Relaxed structures from a DFT study of these cases:
- MoO2Cl2 adsorbed on a full inhibitor layer of iodoethane (bound by EtI + H* → C2H5* + HI; 4.5 per nm²) on amorphous Al2O3 with 7.2 OH per nm²
- the reaction O-H* + MoO2Cl2 → O-MoO2Cl* + HCl at a full inhibitor layer of iodoethane (bound by EtI + H* → C2H5* + HI; 4.5 per nm²) on amorphous Al2O3 with 7.2 OH per nm²
- the reaction O-[C2H5]* + MoO2Cl2 → O-MoO2Cl* + [C2H5]Cl at a full inhibitor layer of iodoethane (bound by EtI + H* → C2H5* + HI; 4.5 per nm²) on amorphous Al2O3 with 7.2 OH per nm²
- MoO2Cl2 adsorbed on a full inhibitor layer of iodoethane (bound by EtI + H* → C2H5* + HI; 4.5 per nm²), less one molecule per cell, on amorphous Al2O3 with 7.2 OH per nm²
- the reaction O-H* + MoO2Cl2 → O-MoO2Cl* + HCl at a full inhibitor layer of iodoethane (bound by EtI + H* → C2H5* + HI; 4.5 per nm²), less one molecule per cell, on amorphous Al2O3 with 7.2 OH per nm²
- the reaction O-[C2H5]* + MoO2Cl2 → O-MoOCl2(O[C2H5])* at a full inhibitor layer of iodoethane (bound by EtI + H* → C2H5* + HI; 4.5 per nm²), less one molecule per cell, on amorphous Al2O3 with 7.2 OH per nm²

They can include metastable forms and reference structures, such as a clean host or a free molecule. Learned potentials proposed many of the starting structures, and made any amorphous part.

A slab (Al36C8H30O61), relaxed in r2SCAN+rVV10 with the first 52 atoms held:
135
Lattice="10.3634 0 0 -0.0736 10.699 0 0 0 27.5" pbc="T T F"
H 0.559 4.656 6
H 9.607 0.713 6.199
H 5.632 10.403 6.731
O 0.467 5.129 6.829
O 9.748 10.666 6.761
H 9.216 6.821 7.071
O 5.081 10.394 7.52
H 5.85 3.325 7.611
H 1.074 0.032 7.696
O 8.667 6.339 7.703
O 9.895 2.857 7.856
O 7.309 9.059 7.923
O 7.394 1.112 8.008
O 5.21 2.731 8.013
O 2.407 3.369 8.13
Al 9.449 4.684 8.081
Al 1.776 5.05 8.104
O 2.843 6.349 8.106
Al 8.641 10.293 8.097
O 1.708 0.529 8.281
Al 1.059 2.227 8.485
Al 5.694 1.061 8.626
O 7.882 4.029 8.639
O 9.609 8.793 8.656
Al 8.473 2.212 8.85
Al 5.698 9.097 8.78
Al 8.071 7.672 8.858
O 3.776 9.044 9.201
Al 3.864 3.176 9.336
O 0.419 4.942 9.326
O 9.387 0.712 9.424
Al 3.141 7.388 9.432
O 4.031 1.361 9.509
O 6.329 7.542 9.528
Al 2.936 10.63 9.5
O 5.972 10.427 9.972
Al 6.879 4.149 10.114
O 0.801 2.328 10.245
O 5.134 4.168 10.174
Al 10.305 8.272 10.16
O 1.593 7.613 10.329
O 9.011 7.104 10.36
O 7.605 2.534 10.503
O 2.728 4.054 10.619
Al 0.226 0.58 10.739
O 4.096 6.629 10.674
Al 0.954 4.024 10.781
O 1.936 10.629 10.955
O 7.274 5.504 11.122
Al 5.875 6.843 11.183
O 9.971 9.604 11.252
Al 4.009 4.947 11.604
Al 5.877 10.118 11.642
Al 8.895 5.929 11.705
O 10.073 4.555 11.965
Al 7.999 1.815 12.093
Al 1.99 7.276 12.078
O 9.726 1.325 12.194
O 6.37 8.451 12.202
O 4.379 10.543 12.498
O 6.871 0.547 12.585
O 2.476 5.651 12.563
O 5.233 5.973 12.62
O 0.279 7.428 12.663
Al 2.544 10.4 12.69
O 4.481 3.597 12.799
Al 10.098 9.133 12.902
O 2.735 8.532 13.07
O 7.58 3.125 13.157
O 2.288 1.444 13.285
O 8.631 5.932 13.516
O 0.879 10.242 13.534
Al 0.36 1.23 13.71
Al 3.498 2.544 13.789
Al 5.996 3.337 13.798
Al 9.72 4.352 13.837
Al 7.075 8.523 13.887
Al 5.358 0.23 14.042
O 8.827 8.585 13.961
Al 2.268 5.391 14.294
Al 5.136 6.163 14.322
O 0.244 2.894 14.38
O 5.049 1.91 14.491
Al 9.951 7.056 14.454
O 0.571 5.538 14.562
H 1.607 3.336 14.808
O 2.58 3.712 14.794
O 6.512 7.14 14.798
O 6.617 9.994 14.806
O 9.373 0.865 14.895
O 6.015 4.72 14.926
O 3.489 6.564 14.875
Al 2.839 8.355 14.941
O 3.864 10.014 14.894
Al 7.634 5.602 15.068
O 0.965 8.069 15.203
O 8.632 4.133 15.324
Al 8.027 10.684 15.726
Al 9.227 2.5 15.778
H 0.691 8.641 15.933
H 3.869 10.083 15.868
O 8.859 6.706 15.953
H 1.757 1.077 16.121
O 7.62 1.626 16.348
O 3.095 8.61 16.677
H 8.352 8.615 16.737
O 8.558 9.541 16.891
H 5.113 0.852 17.077
H 10.052 5.405 17.052
C 1.65 1.107 17.213
H 6.363 2.977 17.24
C 9.422 6.282 17.216
O 10.058 2.558 17.283
H 1.639 3.259 17.331
H 4.787 6.639 17.429
H 2.301 6.828 17.377
H 1.028 0.258 17.508
C 6.862 2.035 17.493
H 2.648 0.973 17.642
H 10.036 7.104 17.593
C 1.024 2.413 17.683
C 2.917 7.68 17.711
H 7.697 5.132 17.807
C 5.844 0.986 17.877
H 6.329 0.029 18.085
C 8.305 5.964 18.181
C 4.251 7.165 18.223
H 7.563 2.221 18.312
H 7.661 6.831 18.343
H 2.368 8.158 18.535
H 4.873 7.999 18.554
H 5.302 1.296 18.773
H 1.06 2.441 18.781
H 8.713 5.649 19.142
H 4.114 6.477 19.061

A slab (Al36C8Cl2H30MoO63), relaxed in r2SCAN+rVV10 with the first 52 atoms held:
140
Lattice="10.3634 0 0 -0.0736 10.699 0 0 0 27.5" pbc="T T F"
H 0.559 4.656 6
H 9.607 0.713 6.199
H 5.632 10.403 6.731
O 0.467 5.129 6.829
O 9.748 10.666 6.761
H 9.216 6.821 7.071
O 5.081 10.394 7.52
H 5.85 3.325 7.611
H 1.074 0.032 7.696
O 8.667 6.339 7.703
O 9.895 2.857 7.856
O 7.309 9.059 7.923
O 7.394 1.112 8.008
O 5.21 2.731 8.013
O 2.407 3.369 8.13
Al 9.449 4.684 8.081
Al 1.776 5.05 8.104
O 2.843 6.349 8.106
Al 8.641 10.293 8.097
O 1.708 0.529 8.281
Al 1.059 2.227 8.485
Al 5.694 1.061 8.626
O 7.882 4.029 8.639
O 9.609 8.793 8.656
Al 8.473 2.212 8.85
Al 5.698 9.097 8.78
Al 8.071 7.672 8.858
O 3.776 9.044 9.201
Al 3.864 3.176 9.336
O 0.419 4.942 9.326
O 9.387 0.712 9.424
Al 3.141 7.388 9.432
O 4.031 1.361 9.509
O 6.329 7.542 9.528
Al 2.936 10.63 9.5
O 5.972 10.427 9.972
Al 6.879 4.149 10.114
O 0.801 2.328 10.245
O 5.134 4.168 10.174
Al 10.305 8.272 10.16
O 1.593 7.613 10.329
O 9.011 7.104 10.36
O 7.605 2.534 10.503
O 2.728 4.054 10.619
Al 0.226 0.58 10.739
O 4.096 6.629 10.674
Al 0.954 4.024 10.781
O 1.936 10.629 10.955
O 7.274 5.504 11.122
Al 5.875 6.843 11.183
O 9.971 9.604 11.252
Al 4.009 4.947 11.604
Al 5.885 10.114 11.642
Al 8.888 5.929 11.703
O 10.074 4.56 11.961
Al 7.997 1.809 12.089
Al 1.996 7.288 12.083
O 9.724 1.317 12.199
O 6.381 8.451 12.207
O 4.379 10.546 12.486
O 6.888 0.529 12.593
O 2.472 5.655 12.552
O 5.237 5.971 12.614
O 0.299 7.46 12.702
Al 2.542 10.399 12.697
O 4.481 3.601 12.795
Al 10.088 9.151 12.91
O 2.757 8.535 13.073
O 7.573 3.112 13.151
O 2.28 1.452 13.273
O 8.645 5.965 13.502
O 0.881 10.244 13.543
Al 0.362 1.229 13.713
Al 3.495 2.545 13.775
Al 5.996 3.34 13.796
Al 9.736 4.375 13.826
Al 7.089 8.524 13.893
Al 5.321 0.23 14.038
O 8.838 8.626 14.011
Al 2.277 5.399 14.283
Al 5.148 6.158 14.316
O 0.223 2.889 14.379
O 5.043 1.914 14.481
Al 9.992 7.077 14.491
O 0.583 5.535 14.56
H 1.631 3.344 14.824
O 2.588 3.718 14.779
O 6.515 7.144 14.788
O 6.58 9.99 14.819
O 9.362 0.848 14.916
O 6.029 4.722 14.917
O 3.507 6.546 14.857
Al 2.877 8.343 14.945
O 3.813 10.066 14.88
Al 7.645 5.631 15.053
O 8.639 4.16 15.284
O 1.04 8.048 15.262
Al 7.995 0.091 15.681
Al 9.207 2.533 15.738
O 8.884 6.704 15.941
H 3.83 10.112 15.858
H 1.868 1.427 16.228
H 0.882 8.39 16.162
O 7.542 1.733 16.253
O 3.29 8.559 16.651
H 5.029 0.956 17.041
H 9.988 5.326 17.04
H 6.248 3.105 17.058
H 1.281 3.772 17.09
O 8.296 9.816 17.101
C 9.331 6.181 17.211
H 5.019 6.527 17.236
C 1.941 1.73 17.28
O 10.002 2.522 17.266
C 6.762 2.193 17.375
H 2.55 6.792 17.447
H 2.966 2.06 17.463
H 7.588 4.958 17.525
C 0.958 2.849 17.601
H 9.911 6.957 17.715
C 3.217 7.633 17.704
C 5.76 1.157 17.827
H 1.745 0.845 17.886
O 0.567 9.135 17.902
C 8.127 5.773 18.022
H 6.242 0.219 18.109
C 4.59 7.097 18.065
H 7.457 2.447 18.18
H 7.445 6.612 18.168
H 5.267 7.925 18.289
Mo 9.436 9.689 18.501
H 2.773 8.124 18.577
H 5.217 1.526 18.698
H 1.008 3.065 18.676
H 4.54 6.441 18.938
H 8.427 5.386 18.995
O 9.773 0.495 19.224
H 9.352 2.19 19.857
Cl 8.659 8.332 20.133
Cl 8.945 3.14 20.644

A slab (Al36C8ClH29MoO63), relaxed in r2SCAN+rVV10 with the first 52 atoms held:
138
Lattice="10.3634 0 0 -0.0736 10.699 0 0 0 27.5" pbc="T T F"
H 0.559 4.656 6
H 9.607 0.713 6.199
H 5.632 10.403 6.731
O 0.467 5.129 6.829
O 9.748 10.666 6.761
H 9.216 6.821 7.071
O 5.081 10.394 7.52
H 5.85 3.325 7.611
H 1.074 0.032 7.696
O 8.667 6.339 7.703
O 9.895 2.857 7.856
O 7.309 9.059 7.923
O 7.394 1.112 8.008
O 5.21 2.731 8.013
O 2.407 3.369 8.13
Al 9.449 4.684 8.081
Al 1.776 5.05 8.104
O 2.843 6.349 8.106
Al 8.641 10.293 8.097
O 1.708 0.529 8.281
Al 1.059 2.227 8.485
Al 5.694 1.061 8.626
O 7.882 4.029 8.639
O 9.609 8.793 8.656
Al 8.473 2.212 8.85
Al 5.698 9.097 8.78
Al 8.071 7.672 8.858
O 3.776 9.044 9.201
Al 3.864 3.176 9.336
O 0.419 4.942 9.326
O 9.387 0.712 9.424
Al 3.141 7.388 9.432
O 4.031 1.361 9.509
O 6.329 7.542 9.528
Al 2.936 10.63 9.5
O 5.972 10.427 9.972
Al 6.879 4.149 10.114
O 0.801 2.328 10.245
O 5.134 4.168 10.174
Al 10.305 8.272 10.16
O 1.593 7.613 10.329
O 9.011 7.104 10.36
O 7.605 2.534 10.503
O 2.728 4.054 10.619
Al 0.226 0.58 10.739
O 4.096 6.629 10.674
Al 0.954 4.024 10.781
O 1.936 10.629 10.955
O 7.274 5.504 11.122
Al 5.875 6.843 11.183
O 9.971 9.604 11.252
Al 4.009 4.947 11.604
Al 5.885 10.112 11.642
Al 8.887 5.93 11.703
O 10.075 4.563 11.961
Al 7.996 1.808 12.089
Al 1.994 7.289 12.085
O 9.723 1.318 12.195
O 6.384 8.45 12.206
O 4.379 10.541 12.486
O 6.887 0.527 12.593
O 2.471 5.655 12.553
O 5.238 5.971 12.615
O 0.299 7.462 12.705
Al 2.542 10.396 12.697
O 4.478 3.603 12.798
Al 10.086 9.152 12.911
O 7.567 3.11 13.15
O 2.755 8.534 13.077
O 2.28 1.45 13.272
O 8.646 5.968 13.503
O 0.881 10.243 13.542
Al 0.363 1.229 13.707
Al 3.492 2.546 13.776
Al 5.994 3.337 13.799
Al 9.742 4.378 13.823
Al 7.088 8.522 13.893
Al 5.32 0.228 14.037
O 8.839 8.625 14.016
Al 2.279 5.398 14.284
Al 5.149 6.156 14.317
O 0.227 2.89 14.371
O 5.038 1.911 14.479
Al 9.99 7.08 14.495
O 0.584 5.539 14.561
H 1.623 3.343 14.821
O 2.584 3.717 14.784
O 6.519 7.141 14.789
O 6.578 9.987 14.816
O 9.355 0.85 14.897
O 6.031 4.721 14.92
O 3.508 6.545 14.858
Al 2.876 8.343 14.95
O 3.812 10.064 14.885
Al 7.647 5.628 15.051
O 8.642 4.159 15.277
O 1.038 8.05 15.272
Al 7.997 0.088 15.675
Al 9.202 2.528 15.725
H 3.834 10.113 15.862
O 8.883 6.693 15.953
H 1.915 1.473 16.244
O 7.531 1.732 16.238
H 0.877 8.395 16.172
O 3.296 8.551 16.656
H 4.98 1.072 16.988
H 10.08 5.348 16.992
O 8.29 9.832 17.101
O 9.988 2.501 17.248
H 6.35 3.105 17.198
H 1.273 3.75 17.198
C 9.387 6.165 17.201
H 5.046 6.55 17.231
C 1.921 1.703 17.317
C 6.803 2.133 17.415
H 2.565 6.772 17.43
H 2.934 2.014 17.584
H 7.742 4.83 17.565
C 0.926 2.805 17.651
H 9.943 6.96 17.704
C 3.222 7.617 17.7
C 5.73 1.132 17.778
H 1.687 0.781 17.85
O 0.555 9.134 17.937
H 6.144 0.137 17.954
C 8.236 5.679 18.046
C 4.597 7.088 18.069
H 7.527 2.254 18.226
H 7.507 6.472 18.219
H 5.261 7.916 18.33
Mo 9.415 9.692 18.52
H 2.765 8.096 18.574
H 5.224 1.447 18.692
H 0.93 2.962 18.737
H 4.54 6.406 18.921
H 8.595 5.323 19.013
O 9.743 0.479 19.265
Cl 8.595 8.314 20.127

A slab (Al36C8H30O61), relaxed in r2SCAN+rVV10 with the first 52 atoms held:
135
Lattice="10.3634 0 0 -0.0736 10.699 0 0 0 27.5" pbc="T T F"
H 0.559 4.656 6
H 9.607 0.713 6.199
H 5.632 10.403 6.731
O 0.467 5.129 6.829
O 9.748 10.666 6.761
H 9.216 6.821 7.071
O 5.081 10.394 7.52
H 5.85 3.325 7.611
H 1.074 0.032 7.696
O 8.667 6.339 7.703
O 9.895 2.857 7.856
O 7.309 9.059 7.923
O 7.394 1.112 8.008
O 5.21 2.731 8.013
O 2.407 3.369 8.13
Al 9.449 4.684 8.081
Al 1.776 5.05 8.104
O 2.843 6.349 8.106
Al 8.641 10.293 8.097
O 1.708 0.529 8.281
Al 1.059 2.227 8.485
Al 5.694 1.061 8.626
O 7.882 4.029 8.639
O 9.609 8.793 8.656
Al 8.473 2.212 8.85
Al 5.698 9.097 8.78
Al 8.071 7.672 8.858
O 3.776 9.044 9.201
Al 3.864 3.176 9.336
O 0.419 4.942 9.326
O 9.387 0.712 9.424
Al 3.141 7.388 9.432
O 4.031 1.361 9.509
O 6.329 7.542 9.528
Al 2.936 10.63 9.5
O 5.972 10.427 9.972
Al 6.879 4.149 10.114
O 0.801 2.328 10.245
O 5.134 4.168 10.174
Al 10.305 8.272 10.16
O 1.593 7.613 10.329
O 9.011 7.104 10.36
O 7.605 2.534 10.503
O 2.728 4.054 10.619
Al 0.226 0.58 10.739
O 4.096 6.629 10.674
Al 0.954 4.024 10.781
O 1.936 10.629 10.955
O 7.274 5.504 11.122
Al 5.875 6.843 11.183
O 9.971 9.604 11.252
Al 4.009 4.947 11.604
Al 5.887 10.114 11.644
Al 8.894 5.935 11.7
O 10.063 4.55 11.962
Al 8.005 1.814 12.091
Al 1.98 7.268 12.082
O 9.74 1.339 12.198
O 6.375 8.446 12.204
O 4.388 10.527 12.502
O 6.889 0.539 12.589
O 2.474 5.652 12.566
O 5.23 5.965 12.62
O 0.258 7.417 12.653
Al 2.549 10.397 12.693
O 4.503 3.56 12.757
Al 10.092 9.121 12.898
O 2.715 8.536 13.068
O 7.603 3.123 13.165
O 2.295 1.431 13.309
O 8.614 5.931 13.509
O 0.865 10.232 13.545
Al 0.38 1.216 13.698
Al 3.487 2.579 13.817
Al 5.993 3.325 13.771
Al 9.699 4.377 13.819
Al 7.068 8.504 13.896
Al 5.349 0.226 14.048
O 8.819 8.606 13.972
Al 2.274 5.36 14.307
Al 5.113 6.145 14.323
O 0.316 2.92 14.362
O 5.057 1.905 14.493
O 0.561 5.533 14.548
Al 9.941 7.052 14.462
H 1.274 3.255 14.654
O 2.629 3.741 14.783
O 6.486 7.128 14.795
O 6.618 9.983 14.82
O 9.348 0.946 14.866
O 6.018 4.703 14.912
O 3.477 6.582 14.877
Al 2.824 8.346 14.94
O 3.862 9.998 14.898
Al 7.615 5.601 15.06
O 0.945 8.065 15.195
O 8.648 4.124 15.319
Al 8.029 10.693 15.684
Al 9.133 2.501 15.834
O 8.836 6.69 15.909
H 0.654 8.653 15.905
H 3.836 10.091 15.868
H 1.876 1.357 16.226
O 7.566 1.617 16.345
O 3.026 8.634 16.684
O 8.655 9.64 16.901
H 1.288 3.68 17.024
H 6.09 2.83 17.09
H 5.211 0.507 17.173
H 9.984 5.594 17.235
C 9.283 6.437 17.243
C 1.936 1.647 17.281
O 10.011 2.444 17.312
H 2.059 6.924 17.346
C 6.73 2.015 17.442
H 2.971 1.941 17.482
C 0.978 2.789 17.589
H 9.797 7.333 17.598
H 9.12 10.104 17.603
C 2.711 7.734 17.712
H 7.571 5.234 17.775
H 1.698 0.765 17.878
C 5.895 0.861 17.946
C 8.087 6.14 18.118
H 7.391 6.98 18.1
H 3.629 7.249 18.077
H 7.381 2.397 18.235
H 6.524 0.025 18.26
H 1.093 8.912 18.522
H 1.06 3.046 18.654
H 5.292 1.18 18.798
C 2.024 8.449 18.861
H 8.395 5.957 19.149
H 2.667 9.24 19.253
H 1.787 7.756 19.672

A slab (Al36C8Cl2H30MoO63), relaxed in r2SCAN+rVV10 with the first 52 atoms held:
140
Lattice="10.3634 0 0 -0.0736 10.699 0 0 0 27.5" pbc="T T F"
H 0.559 4.656 6
H 9.607 0.713 6.199
H 5.632 10.403 6.731
O 0.467 5.129 6.829
O 9.748 10.666 6.761
H 9.216 6.821 7.071
O 5.081 10.394 7.52
H 5.85 3.325 7.611
H 1.074 0.032 7.696
O 8.667 6.339 7.703
O 9.895 2.857 7.856
O 7.309 9.059 7.923
O 7.394 1.112 8.008
O 5.21 2.731 8.013
O 2.407 3.369 8.13
Al 9.449 4.684 8.081
Al 1.776 5.05 8.104
O 2.843 6.349 8.106
Al 8.641 10.293 8.097
O 1.708 0.529 8.281
Al 1.059 2.227 8.485
Al 5.694 1.061 8.626
O 7.882 4.029 8.639
O 9.609 8.793 8.656
Al 8.473 2.212 8.85
Al 5.698 9.097 8.78
Al 8.071 7.672 8.858
O 3.776 9.044 9.201
Al 3.864 3.176 9.336
O 0.419 4.942 9.326
O 9.387 0.712 9.424
Al 3.141 7.388 9.432
O 4.031 1.361 9.509
O 6.329 7.542 9.528
Al 2.936 10.63 9.5
O 5.972 10.427 9.972
Al 6.879 4.149 10.114
O 0.801 2.328 10.245
O 5.134 4.168 10.174
Al 10.305 8.272 10.16
O 1.593 7.613 10.329
O 9.011 7.104 10.36
O 7.605 2.534 10.503
O 2.728 4.054 10.619
Al 0.226 0.58 10.739
O 4.096 6.629 10.674
Al 0.954 4.024 10.781
O 1.936 10.629 10.955
O 7.274 5.504 11.122
Al 5.875 6.843 11.183
O 9.971 9.604 11.252
Al 4.009 4.947 11.604
Al 5.886 10.105 11.639
Al 8.896 5.939 11.707
O 10.061 4.547 11.963
Al 8.008 1.81 12.087
Al 1.978 7.263 12.082
O 9.74 1.331 12.214
O 6.38 8.444 12.206
O 4.386 10.524 12.492
O 6.886 0.536 12.582
O 2.473 5.646 12.563
O 5.229 5.964 12.619
O 4.51 3.557 12.738
O 0.254 7.407 12.65
Al 2.549 10.388 12.685
Al 10.1 9.113 12.898
O 2.708 8.534 13.067
O 7.616 3.114 13.172
O 2.299 1.422 13.31
O 8.612 5.924 13.518
O 0.866 10.231 13.544
Al 0.395 1.218 13.712
Al 3.493 2.577 13.792
Al 5.998 3.332 13.754
Al 9.695 4.376 13.825
Al 7.076 8.501 13.9
Al 5.379 0.214 14.028
O 8.826 8.608 13.971
Al 2.275 5.354 14.305
Al 5.111 6.145 14.323
O 0.32 2.927 14.365
O 5.068 1.896 14.453
O 0.563 5.527 14.548
Al 9.946 7.048 14.48
H 1.27 3.257 14.657
O 2.649 3.736 14.775
O 6.479 7.13 14.795
O 6.658 9.994 14.813
O 9.407 0.962 14.945
O 6.018 4.7 14.903
O 3.475 6.574 14.871
Al 2.833 8.336 14.947
O 3.953 9.929 14.896
Al 7.608 5.608 15.073
O 0.949 8.069 15.195
O 8.635 4.118 15.334
Al 8.076 10.655 15.7
Al 9.093 2.511 15.863
O 8.833 6.685 15.904
H 0.649 8.648 15.911
H 3.981 9.976 15.871
H 3.448 1.396 16.211
O 7.583 1.565 16.388
H 1.798 0.868 16.603
H 5.616 2.09 16.669
O 3.049 8.617 16.685
O 8.737 9.56 16.84
C 2.74 1.234 17.023
H 2.062 3.281 17.142
C 6.492 1.886 17.284
C 9.138 6.557 17.3
H 2.005 6.953 17.348
O 10.044 2.62 17.357
H 9.658 5.606 17.462
H 9.795 7.381 17.578
H 3.136 0.454 17.674
C 2.651 7.762 17.729
H 9.01 9.928 17.688
H 5.88 10.535 17.735
C 2.538 2.524 17.772
H 6.763 2.798 17.815
H 7.186 5.789 17.819
H 7.34 7.567 17.873
H 3.486 2.93 18.139
C 7.848 6.626 18.082
H 3.535 7.274 18.162
C 6.232 0.759 18.255
H 1.032 9.035 18.393
C 1.909 8.529 18.808
H 7.108 0.558 18.872
H 5.407 1.03 18.917
O 1.72 2.304 18.911
O 9.763 0.529 19.058
Mo 10.25 2.14 19.115
H 8.038 6.543 19.152
H 2.552 9.292 19.251
Cl 8.434 3.564 19.556
H 1.574 7.862 19.605
Cl 0.265 2.325 21.406

A slab (Al36C8H30O61), relaxed in r2SCAN+rVV10 with the first 52 atoms held:
135
Lattice="10.3634 0 0 -0.0736 10.699 0 0 0 27.5" pbc="T T F"
H 0.559 4.656 6
H 9.607 0.713 6.199
H 5.632 10.403 6.731
O 0.467 5.129 6.829
O 9.748 10.666 6.761
H 9.216 6.821 7.071
O 5.081 10.394 7.52
H 5.85 3.325 7.611
H 1.074 0.032 7.696
O 8.667 6.339 7.703
O 9.895 2.857 7.856
O 7.309 9.059 7.923
O 7.394 1.112 8.008
O 5.21 2.731 8.013
O 2.407 3.369 8.13
Al 9.449 4.684 8.081
Al 1.776 5.05 8.104
O 2.843 6.349 8.106
Al 8.641 10.293 8.097
O 1.708 0.529 8.281
Al 1.059 2.227 8.485
Al 5.694 1.061 8.626
O 7.882 4.029 8.639
O 9.609 8.793 8.656
Al 8.473 2.212 8.85
Al 5.698 9.097 8.78
Al 8.071 7.672 8.858
O 3.776 9.044 9.201
Al 3.864 3.176 9.336
O 0.419 4.942 9.326
O 9.387 0.712 9.424
Al 3.141 7.388 9.432
O 4.031 1.361 9.509
O 6.329 7.542 9.528
Al 2.936 10.63 9.5
O 5.972 10.427 9.972
Al 6.879 4.149 10.114
O 0.801 2.328 10.245
O 5.134 4.168 10.174
Al 10.305 8.272 10.16
O 1.593 7.613 10.329
O 9.011 7.104 10.36
O 7.605 2.534 10.503
O 2.728 4.054 10.619
Al 0.226 0.58 10.739
O 4.096 6.629 10.674
Al 0.954 4.024 10.781
O 1.936 10.629 10.955
O 7.274 5.504 11.122
Al 5.875 6.843 11.183
O 9.971 9.604 11.252
Al 4.009 4.947 11.604
Al 5.884 10.118 11.643
Al 8.894 5.933 11.701
O 10.06 4.547 11.96
Al 8.008 1.814 12.088
Al 1.987 7.268 12.081
O 9.741 1.335 12.205
O 6.371 8.448 12.203
O 4.385 10.526 12.506
O 6.892 0.542 12.576
O 2.474 5.65 12.563
O 5.232 5.97 12.62
O 4.509 3.561 12.749
O 0.264 7.413 12.655
Al 2.546 10.396 12.691
Al 10.093 9.117 12.897
O 2.715 8.538 13.072
O 7.61 3.127 13.161
O 2.3 1.422 13.316
O 8.618 5.923 13.517
O 0.86 10.229 13.547
Al 0.38 1.214 13.709
Al 3.494 2.577 13.809
Al 5.997 3.329 13.766
Al 9.692 4.356 13.817
Al 7.067 8.517 13.888
O 8.82 8.582 13.962
Al 5.349 0.225 14.05
O 0.327 2.92 14.349
Al 2.276 5.353 14.305
Al 5.121 6.153 14.322
O 5.067 1.906 14.477
O 0.558 5.522 14.548
Al 9.952 7.041 14.454
H 1.28 3.251 14.646
O 2.644 3.739 14.778
O 6.5 7.135 14.8
O 6.632 10.003 14.807
O 9.362 0.957 14.905
O 6.023 4.71 14.905
O 3.481 6.578 14.867
Al 2.832 8.34 14.946
O 3.889 9.982 14.914
Al 7.62 5.595 15.061
O 0.951 8.056 15.202
O 8.637 4.107 15.321
Al 8.058 10.666 15.711
Al 9.144 2.5 15.897
O 8.845 6.688 15.949
H 0.672 8.629 15.93
H 3.906 10.039 15.888
O 7.653 1.539 16.511
O 3.058 8.597 16.69
H 8.411 8.585 16.677
O 8.631 9.508 16.835
H 1.275 3.925 17.028
H 5.01 1.911 17.136
H 10.038 5.424 17.083
C 9.385 6.287 17.228
H 1.745 2.252 17.282
O 10.077 2.594 17.327
H 5.89 3.426 17.276
H 2.232 6.809 17.341
H 4.71 6.574 17.409
C 1.021 3.019 17.599
H 9.977 7.122 17.612
C 5.747 2.446 17.735
C 2.858 7.644 17.7
C 7.051 1.686 17.816
H 7.671 5.105 17.793
H 6.9 0.684 18.228
C 8.251 5.956 18.168
C 4.177 7.091 18.212
H 7.584 6.811 18.299
H 7.777 2.198 18.452
H 2.31 8.109 18.532
H 4.812 7.903 18.572
H 5.342 2.588 18.739
H 4.017 6.383 19.029
C 1.191 3.293 19.079
H 8.638 5.666 19.146
H 2.214 3.608 19.3
H 0.509 4.085 19.4
H 0.967 2.397 19.66
